Relaxed structures: amorphous Ge5Te63Se32

A learned potential made each cell by melting and quenching, and DFT then relaxed it at 0 K.

A cell of the glass, with its volume free (5 Ge, 32 Se and 63 Te atoms), relaxed in r2SCAN+rVV10:
100
Lattice="15.0011 0 0 0 15.0011 0 0 0 15.0011" pbc="T T T"
Se 10.814 3.77 0.094
Se 6.835 14.471 0.273
Te 2.942 2.992 0.378
Te 1.477 13.013 0.547
Te 10.519 1.205 0.752
Te 1.682 5.452 0.789
Se 0.406 9.129 0.831
Te 6.688 11.334 0.93
Te 13.52 12.863 1.523
Se 14.272 2.937 1.644
Te 7.122 3.262 1.669
Se 9.049 6.611 1.667
Te 5.633 8.791 1.67
Ge 12.285 4.253 1.855
Se 12.937 6.543 2.046
Te 5.134 0.351 2.085
Te 10.701 13.411 2.283
Ge 10.892 7.381 2.92
Te 3.572 13.217 2.897
Se 10.864 9.777 3.112
Te 3.211 2.68 3.342
Te 5.411 4.615 3.332
Ge 10.512 1.637 3.353
Te 7.422 7.718 3.366
Se 1.641 8.039 3.476
Se 1.057 0.652 3.768
Te 7.802 12.295 3.815
Se 8.224 1.443 4.041
Se 14.359 2.231 3.963
Se 11.327 3.778 3.987
Te 13.843 11.409 4.132
Se 11.637 14.792 4.313
Te 14.436 8.589 4.695
Te 1.246 4.553 4.896
Te 5.419 12.473 5.119
Se 10.444 6.836 5.214
Te 3.029 6.789 5.265
Se 0.896 12.346 5.268
Ge 10.383 9.208 5.385
Se 4.587 9.951 5.476
Te 8.234 3.067 6.093
Se 8.397 10.026 6.371
Te 14.195 5.975 6.473
Te 4.327 2.331 6.697
Te 1.387 1.525 6.919
Se 12.119 9.995 6.854
Se 10.585 2.543 7.11
Se 13.841 0.283 7.291
Ge 0.173 13.388 7.31
Te 7.199 14.93 7.274
Te 6.309 6.102 7.437
Te 10.712 13.39 7.63
Se 2.381 14.236 7.738
Se 4.882 9.756 7.768
Te 1.01 7.688 7.862
Te 3.95 4.835 8.231
Te 8.642 8.249 8.27
Se 6.833 12.638 8.345
Te 2.559 10.865 8.476
Te 11.507 8.289 8.716
Se 5.561 1.235 8.751
Se 14.546 11.6 8.753
Te 13.547 3.773 8.946
Se 7.655 4.407 8.882
Te 10.369 0.864 8.976
Te 1.176 3.087 9.349
Te 9.125 12.257 9.559
Te 9.75 5.496 9.891
Te 3.601 7.418 10.02
Te 14.465 8.261 10.026
Te 12.795 12.7 10.484
Se 3.589 1.787 11.187
Te 12.756 2.1 11.174
Te 2.584 10.918 11.251
Te 7.166 0.122 11.493
Te 5.972 7.306 11.621
Se 12.479 5.903 11.725
Te 11.385 9.878 11.725
Te 1.496 14.944 11.672
Te 6.987 9.881 11.759
Se 3.448 13.221 12.033
Te 1.567 7.654 12.065
Te 8.722 2.315 12.268
Te 6.135 3.793 12.439
Te 3.119 4.009 12.463
Te 10.833 14.157 12.488
Te 8.742 5.69 12.57
Te 14.726 12.805 12.698
Te 14.798 2.914 12.896
Te 11.04 7.379 13.202
Te 5.248 0.492 13.419
Se 5.543 11.027 13.527
Te 14.302 5.587 13.656
Te 13.981 9.066 13.696
Te 13.087 14.705 14.101
Te 3.468 6.908 14.218
Se 11.543 10.79 14.171
Te 9.415 12.379 14.231
Se 6.548 4.948 14.687
Te 2.418 10.444 14.984

A cell of the glass, with its volume free (5 Ge, 32 Se and 63 Te atoms), relaxed in r2SCAN+rVV10:
100
Lattice="15.0781 0 0 0 15.0781 0 0 0 15.0781" pbc="T T T"
Te 13.439 1.617 0.033
Te 5.48 7.453 0.176
Te 1.995 12.174 0.228
Te 5.286 3.607 0.334
Te 5.89 11.387 0.256
Se 12.764 8.251 0.643
Se 4.311 13.321 0.718
Te 1.011 5.357 0.919
Te 8.525 4.296 1.025
Se 13.657 11.961 1.049
Te 7.21 0.365 1.163
Te 9.49 11.286 1.241
Te 11.403 0.64 1.635
Se 2.287 1.762 2.046
Te 11.289 4.374 2.032
Se 3.241 5.736 2.103
Te 12.056 10.506 2.395
Te 4.927 1.68 2.472
Te 2.355 9.609 2.548
Te 5.191 9.681 2.47
Te 8.754 9.238 2.936
Te 14.608 2.638 2.957
Te 0.259 13.13 2.996
Te 12.815 6.752 3.216
Te 8.601 0.735 3.523
Te 8.144 3.557 3.684
Te 13.764 0.149 3.958
Se 14.282 9.042 4.007
Te 2.637 7.303 4.069
Se 12.003 12.282 4.538
Se 1.143 3.711 4.702
Te 3.811 12.373 4.822
Te 9.544 12.763 4.782
Se 2.035 14.206 4.807
Te 6.488 6.199 4.909
Te 5.975 13.943 4.88
Te 10.694 6.551 5.134
Se 8.467 10.515 5.258
Te 11.059 2.694 5.543
Se 5.949 8.509 5.98
Te 4.398 4.932 6.193
Ge 14.618 9.339 6.345
Te 14.784 4.914 6.411
Te 11.079 8.891 6.522
Te 5.845 2.468 6.748
Te 3.415 1.087 6.876
Se 14.346 11.661 6.954
Se 7.493 0.004 7.077
Se 1.817 9.117 7.121
Te 12.649 1.222 7.387
Te 9.108 3.345 7.448
Se 8.633 5.864 7.474
Se 13.209 8.071 7.771
Se 6.665 8.419 8.196
Te 11.165 11.814 8.247
Se 2.836 12.792 8.177
Ge 1.163 11.094 8.306
Te 0.015 3.183 8.52
Te 8.336 11.995 8.671
Te 10.624 0.688 9.164
Te 4.755 6.944 9.219
Se 3.183 1.226 9.46
Te 14.427 14.327 9.532
Te 12.041 4.795 9.56
Te 10.036 6.73 9.567
Te 7.115 14.945 9.61
Te 2.323 4.396 9.719
Ge 1.943 14.294 9.801
Te 6.534 2.663 9.869
Se 1.226 6.647 10.192
Se 4.356 10.722 10.24
Se 0.492 10.614 10.535
Se 11.962 12.012 10.607
Te 11.078 2.739 11.064
Te 7.966 10.813 11.172
Te 7.661 6.019 11.488
Te 4.63 8.496 11.528
Ge 2.506 11.359 11.561
Te 13.829 0.329 11.984
Se 13.125 7.193 12.031
Se 2.576 13.705 12.007
Te 10.935 10.147 12.183
Se 7.458 2.098 12.314
Ge 0.182 6.109 12.279
Se 14.838 3.769 12.482
Te 2.22 2.913 12.74
Te 7.494 12.945 12.838
Te 5.26 5.555 13.006
Te 9.706 5.633 13.3
Te 13.519 9.326 13.425
Te 10.543 13.261 13.511
Te 5.311 1.462 13.566
Se 13.322 13.488 13.581
Se 2.622 10.291 13.681
Se 7.286 8.802 14.007
Se 1.297 7.122 14.142
Te 9.745 0.732 14.454
Te 1.863 0.97 14.744
Te 9.697 8.156 14.748
Se 12.762 4.229 15.046

A cell of the glass, with its volume free (5 Ge, 32 Se and 63 Te atoms), relaxed in r2SCAN+rVV10:
100
Lattice="15.0544 0 0 0 15.0544 0 0 0 15.0544" pbc="T T T"
Te 9.629 8.521 0.027
Te 14.477 13.607 0.016
Se 6.489 4.501 0.193
Te 13.843 4.177 0.307
Te 9.39 1.633 0.491
Te 10.49 12.793 0.491
Se 4.36 13.922 0.568
Se 1.493 1.16 0.685
Te 11.441 5.397 0.826
Se 7.035 0.739 1.024
Se 6.007 9.581 1.027
Se 3.483 6.548 1.422
Se 2.513 10.24 1.693
Te 12.051 9.944 1.814
Ge 5.37 5.208 2.125
Ge 4.206 8.689 2.276
Se 12.479 0.29 2.365
Se 14.854 7.271 2.438
Se 14.205 11.219 2.637
Te 7.717 13.741 2.562
Te 2.996 0.744 2.776
Te 7.865 10.039 2.832
Te 10.213 4.117 2.947
Ge 0.7 9.45 3.024
Se 7.116 6.418 3.146
Te 14.132 1.686 3.645
Te 1.414 5.925 3.856
Te 7.818 1.239 4.011
Se 4.782 3.825 3.997
Te 11.363 13.755 4.124
Te 0.925 14.615 4.293
Te 10.879 10.143 4.363
Se 4.536 8.668 4.624
Te 12.33 4.744 4.688
Te 5.961 10.807 4.73
Ge 6.657 4.961 5.013
Te 9.661 7.72 4.956
Te 5.012 14.462 4.971
Te 3.01 12.454 5.449
Se 8.596 12.655 5.469
Te 1.325 9.436 5.569
Se 8.349 3.5 5.71
Te 13.403 12.993 5.872
Te 12.224 2.298 6.199
Te 13.906 8.362 6.155
Te 14.934 5.768 6.261
Te 8.977 15.014 6.353
Se 1.742 2.698 6.666
Se 6.105 6.499 6.79
Te 11.012 6.286 6.895
Te 4.803 1.185 7.098
Te 8.755 9.82 7.522
Te 2.714 4.728 7.858
Te 2.15 12.822 8.103
Te 12.833 14.636 8.062
Te 7.023 0.201 8.441
Te 10.444 2.922 8.357
Te 4.993 9.511 8.368
Te 5.843 12.19 8.473
Te 0.807 1.25 8.655
Te 7.208 5.599 8.89
Te 1.22 9.856 8.939
Se 10.638 13.525 8.874
Te 9.373 7.626 9.097
Te 4.666 3.513 9.436
Se 12.595 9.553 9.447
Se 0.636 7.285 9.51
Se 8.129 11.461 9.467
Te 14.35 3.142 10.054
Se 12.082 1.981 10.153
Se 3.373 9.644 10.302
Se 12.286 5.834 10.59
Ge 13.684 7.723 10.611
Te 4.476 14.229 10.746
Te 0.69 13.748 10.896
Se 8.254 2.147 11.053
Se 11.465 12.887 11.081
Te 4.682 5.908 11.201
Te 10.905 10.361 11.272
Te 14.886 11.256 11.63
Te 6.65 9.392 11.849
Se 3.291 1.156 12.043
Se 2.282 5.453 12.029
Te 8.594 6.001 12.218
Te 6.679 14.159 12.425
Te 9.619 3.458 12.602
Te 11.111 7.154 12.767
Se 14.06 8.27 12.892
Te 14.13 0.54 13.108
Te 1.843 8.29 13.088
Se 1.642 10.913 13.38
Te 4.833 7.979 13.465
Te 9.89 14.753 13.642
Te 8.433 10.595 13.677
Te 5.004 2.816 13.841
Te 12.666 11.859 13.874
Te 2.387 14.518 13.951
Te 2.511 3.854 14.12
Se 5.657 12.564 14.141
Se 12.557 2.175 14.357

A cell of the glass, with its volume free (5 Ge, 32 Se and 63 Te atoms), relaxed in r2SCAN+rVV10:
100
Lattice="14.9987 0 0 0 14.9987 0 0 0 14.9987" pbc="T T T"
Ge 4.027 5.477 0.058
Te 14.396 12.279 0.405
Se 3.497 3.156 0.515
Te 6.672 13.372 0.501
Se 2.458 7.064 0.754
Te 10.474 12.497 1.209
Se 14.962 0.942 1.35
Se 9.609 5.2 1.261
Se 11.013 1.485 1.476
Te 4.11 11.879 1.508
Te 0.333 5.591 1.649
Se 5.887 5.65 1.578
Te 0.214 10.033 1.754
Se 11.896 8.287 1.995
Te 7.311 1.924 2.215
Ge 5.223 3.441 2.16
Te 3.732 14.57 2.367
Se 12.963 4.382 2.538
Ge 12.915 0.582 2.566
Te 9.434 9.069 2.561
Ge 11.392 6.076 2.662
Se 12.641 13.272 2.927
Te 5.947 9.254 3.123
Se 2.201 10.893 3.08
Te 1.836 3.245 3.468
Te 7.946 12.478 3.45
Te 8.278 3.94 3.862
Te 0.568 13.556 4.126
Se 4.24 3.344 4.358
Se 13.149 1.764 4.644
Te 5.678 11.513 4.833
Se 2.985 14.268 4.802
Te 5.88 7.125 4.931
Te 14.639 7.319 4.923
Te 2.391 7.464 4.91
Se 10.505 6.146 4.961
Te 8.569 14.544 5.214
Te 9.986 8.651 5.27
Te 12.858 10.193 5.476
Se 7.014 3.092 6.025
Te 0.796 3.474 6.026
Te 13.872 14.696 6.009
Se 11.051 11.922 6.158
Te 2.945 9.812 6.553
Se 14.981 11.296 6.573
Te 6.201 14.338 6.686
Te 2.907 5.093 7.106
Te 5.428 8.649 7.241
Te 11.085 3.189 7.334
Se 14.091 6.521 7.358
Se 11.258 0.693 7.767
Te 3.121 13.007 7.927
Te 3.764 2.534 8.036
Te 6.997 12.049 8.078
Te 8.441 3.357 8.22
Te 11.036 7.101 8.309
Te 0.893 0.184 8.645
Te 10.782 11.528 8.738
Te 8.253 6.58 8.779
Te 5.175 6.092 8.967
Te 0.555 7.765 9.037
Te 14.566 10.369 9.03
Se 8.055 9.193 9.305
Te 14.694 2.813 9.517
Se 12.734 12.999 9.544
Se 5.559 3.515 9.573
Te 8.396 13.458 10.042
Te 11.763 0.332 10.339
Te 4.262 9.745 10.253
Se 3.068 12.54 10.442
Te 1.993 4.018 10.542
Te 10.537 3.24 10.81
Te 6.321 0.154 10.991
Te 11.472 7.576 10.988
Te 1.519 14.743 11.306
Te 9.879 9.856 11.488
Te 13.299 4.335 11.851
Te 2.43 8.448 11.878
Te 6.536 9.503 11.907
Te 13.936 9.734 12.173
Te 3.133 1.767 12.427
Se 4.58 5.608 12.745
Se 8.473 5.92 12.738
Te 5.402 13.248 12.792
Te 6.697 4.061 12.936
Te 0.877 5.198 12.859
Se 0.379 11.744 13.02
Se 9.044 0.201 13.443
Te 9.552 2.719 13.354
Te 11.742 10.775 13.506
Se 12.87 14.641 13.471
Se 12.178 5.987 13.751
Te 3.029 10.444 13.835
Se 3.55 14.629 13.992
Te 13.973 1.847 14.174
Se 5.294 9.272 14.265
Te 14.164 7.26 14.589
Se 8.406 11.658 14.703
Ge 10.879 14.729 14.875
Te 8.603 7.19 14.973

A cell of the glass, with its volume free (5 Ge, 32 Se and 63 Te atoms), relaxed in r2SCAN+rVV10:
100
Lattice="15.1127 0 0 0 15.1127 0 0 0 15.1127" pbc="T T T"
Te 10.859 3.685 0.163
Se 12.155 12.593 0.417
Te 6.296 6.342 0.592
Te 10.892 9.478 0.636
Te 8.023 13.121 0.717
Se 12.797 14.817 0.89
Te 3.607 4.288 1.037
Te 2.797 9.44 1.319
Te 2.972 0.037 1.46
Te 7.838 4.246 1.74
Te 1.298 2.968 2.076
Te 7.586 0.379 2.228
Te 12.376 7.538 2.346
Se 14.805 8.423 2.266
Se 4.246 11.316 2.27
Te 7.265 11.063 2.38
Se 5.85 7.656 2.752
Te 14.354 14.664 2.995
Te 10.011 10.291 3.108
Te 9.616 5.737 3.196
Te 5.278 14.301 3.25
Te 10.783 1.612 3.313
Te 10.483 13.091 3.543
Te 13.414 2.577 3.67
Te 3.383 7.149 3.681
Te 0.223 10.371 3.839
Te 12.999 5.387 4.483
Se 1.475 3.573 4.62
Te 12.826 13.355 4.984
Te 7.849 6.909 5.107
Se 5.74 3.047 5.16
Se 2.454 13.491 5.15
Te 4.229 0.923 5.304
Te 0.608 5.923 5.264
Te 5.313 9.978 5.299
Te 9.853 2.755 5.657
Se 12.483 9.187 5.792
Te 0.473 14.794 6.099
Te 3.749 5.772 6.168
Te 1.099 9.443 6.305
Se 8.863 10.266 6.466
Te 5.83 12.355 6.572
Se 9.718 6.516 6.828
Te 9.967 12.6 6.91
Ge 10.566 8.718 7.095
Te 10.289 0.827 7.546
Te 6.754 2.957 7.495
Te 13.367 3.427 7.5
Te 6.335 8.439 7.505
Te 2.421 2.274 7.563
Ge 13.935 9.739 7.597
Te 3.294 12.446 7.623
Se 12.896 0.978 7.84
Se 3.932 7.573 7.983
Se 13.807 11.998 8.444
Te 4.448 3.652 8.975
Te 5.354 14.758 9.165
Te 1.199 0.388 9.251
Se 13.579 8.156 9.341
Se 11.144 8.947 9.363
Se 9.888 12.68 9.49
Te 1.237 7.466 9.659
Te 7.148 6.414 9.922
Se 4.011 10.988 9.891
Te 10.331 5.429 10.015
Te 12.931 4.342 10.055
Ge 12.14 12.208 10.151
Te 1.299 4.783 10.527
Se 8.75 3.441 10.572
Te 5.81 12.517 10.844
Se 5.903 1.349 11.092
Se 12.636 14.362 11.096
Se 1.23 1.886 11.359
Te 10.195 1.569 11.526
Se 8.927 9.081 11.662
Se 12.176 10.734 12.03
Te 6.592 8.06 12.051
Te 2.468 8.315 12.177
Te 1.752 10.954 12.169
Se 4.551 5.366 12.261
Te 12.057 6.627 12.547
Se 14.463 13.863 12.468
Se 3.155 14.022 12.621
Te 8.705 11.333 12.875
Te 6.682 14.907 13.043
Ge 2.711 1.179 13.176
Te 6.426 3.786 13.15
Te 2.195 4.897 13.322
Te 6.068 10.886 13.54
Ge 13.498 12.006 13.597
Te 13.083 3.24 13.704
Te 8.97 1.437 14.006
Se 14.122 7.141 13.992
Te 9.916 6.15 14.178
Se 0.206 10.709 14.315
Se 4.121 8.37 14.585
Se 1.031 1.075 14.856
Te 4.954 2.046 14.884
Se 14.554 4.934 14.938
Te 3.523 12.856 14.987

A cell of the glass, with its volume free (5 Ge, 32 Se and 63 Te atoms), relaxed in r2SCAN+rVV10:
100
Lattice="15.0594 0 0 0 15.0594 0 0 0 15.0594" pbc="T T T"
Te 1.296 14.219 0.245
Se 0.004 9.78 0.494
Te 13.379 3.033 0.859
Te 9.384 7.819 1.093
Te 10.556 12.361 1.055
Te 3.894 14.638 1.24
Se 4.545 3.079 1.379
Te 10.385 0.896 1.738
Te 4.04 5.514 2.043
Se 13.177 6.002 2.206
Te 0.497 1.807 2.369
Te 9.461 4.272 2.448
Te 1.502 9.157 2.499
Te 4.762 12.223 2.46
Te 8.078 14.695 2.594
Se 8.013 6.379 2.699
Te 13.928 14.236 2.85
Se 0.29 5.565 3.045
Te 6.212 9.321 3.036
Te 12.493 11.667 2.995
Te 12.354 8.223 3.289
Te 2.152 11.583 3.613
Te 6.725 2.074 3.652
Te 11.968 0.72 4.034
Te 8.371 10.92 4.049
Se 1.951 0.046 4.246
Se 3.971 4.818 4.475
Te 0.081 3.566 4.558
Te 10.826 4.465 4.881
Se 6.219 4.467 5.071
Se 14.765 11.786 5.204
Te 4.803 8.628 5.286
Te 3.704 1.351 5.45
Te 10.77 7.203 5.389
Te 8.648 1.248 5.533
Se 0.297 7.854 5.648
Te 11.191 12.828 5.709
Te 5.603 13.716 5.714
Te 7.261 11.508 6.445
Te 6.792 7.214 6.605
Ge 14.855 9.97 6.655
Te 10.846 10.273 6.755
Se 13.936 0.744 6.984
Te 3.264 12.136 7.113
Te 8.732 3.446 7.242
Se 6.619 0.003 7.806
Te 12.499 5.643 7.827
Se 2.938 0.969 7.867
Te 0.734 6.728 7.868
Se 10.259 14.073 7.899
Te 14.617 13.565 8.017
Te 4.421 5.024 8.052
Se 12.998 9.963 8.142
Se 3.221 7.308 8.22
Te 0.795 2.436 8.392
Te 1.495 10.436 8.597
Te 11.984 1.603 8.869
Te 7.045 8.762 8.981
Te 10.052 5.947 9.114
Te 5.133 11.721 9.127
Te 7.652 2.186 9.573
Te 13.424 3.838 9.83
Te 11.249 12.882 9.942
Te 5.191 14.358 9.902
Te 2.874 3.704 10.02
Te 10.217 8.491 10.274
Se 0.413 14.555 10.268
Te 10.063 2.565 10.918
Te 8.919 11.759 10.901
Te 5.863 7.346 11.04
Se 7.463 5.308 11.093
Se 1.915 5.866 11.07
Te 12.778 8.116 11.249
Te 0.402 12.229 11.434
Te 7.89 14.231 11.716
Se 1.077 8.98 11.785
Te 3.861 9.975 11.991
Se 6.433 10.552 12.613
Te 11.598 0.614 12.799
Se 4.791 1.832 12.874
Te 12.79 11.362 12.934
Te 2.552 12.845 13.037
Ge 8.585 5.576 13.218
Se 10.955 5.05 13.285
Ge 2.339 5.057 13.288
Te 1.826 2.481 13.528
Se 14.28 2.752 13.525
Se 4.638 5.682 13.771
Te 12.086 7.253 13.782
Se 9.396 14.86 13.775
Se 7.923 7.697 14.028
Te 5.738 14.168 13.984
Ge 1.4 8.544 14.051
Ge 5.539 3.518 14.271
Te 13.139 13.745 14.287
Se 3.69 9.093 14.423
Se 7.91 3.649 14.508
Se 10.784 10.424 14.567
Se 6.614 11.761 14.602
Se 0.895 6.296 14.696
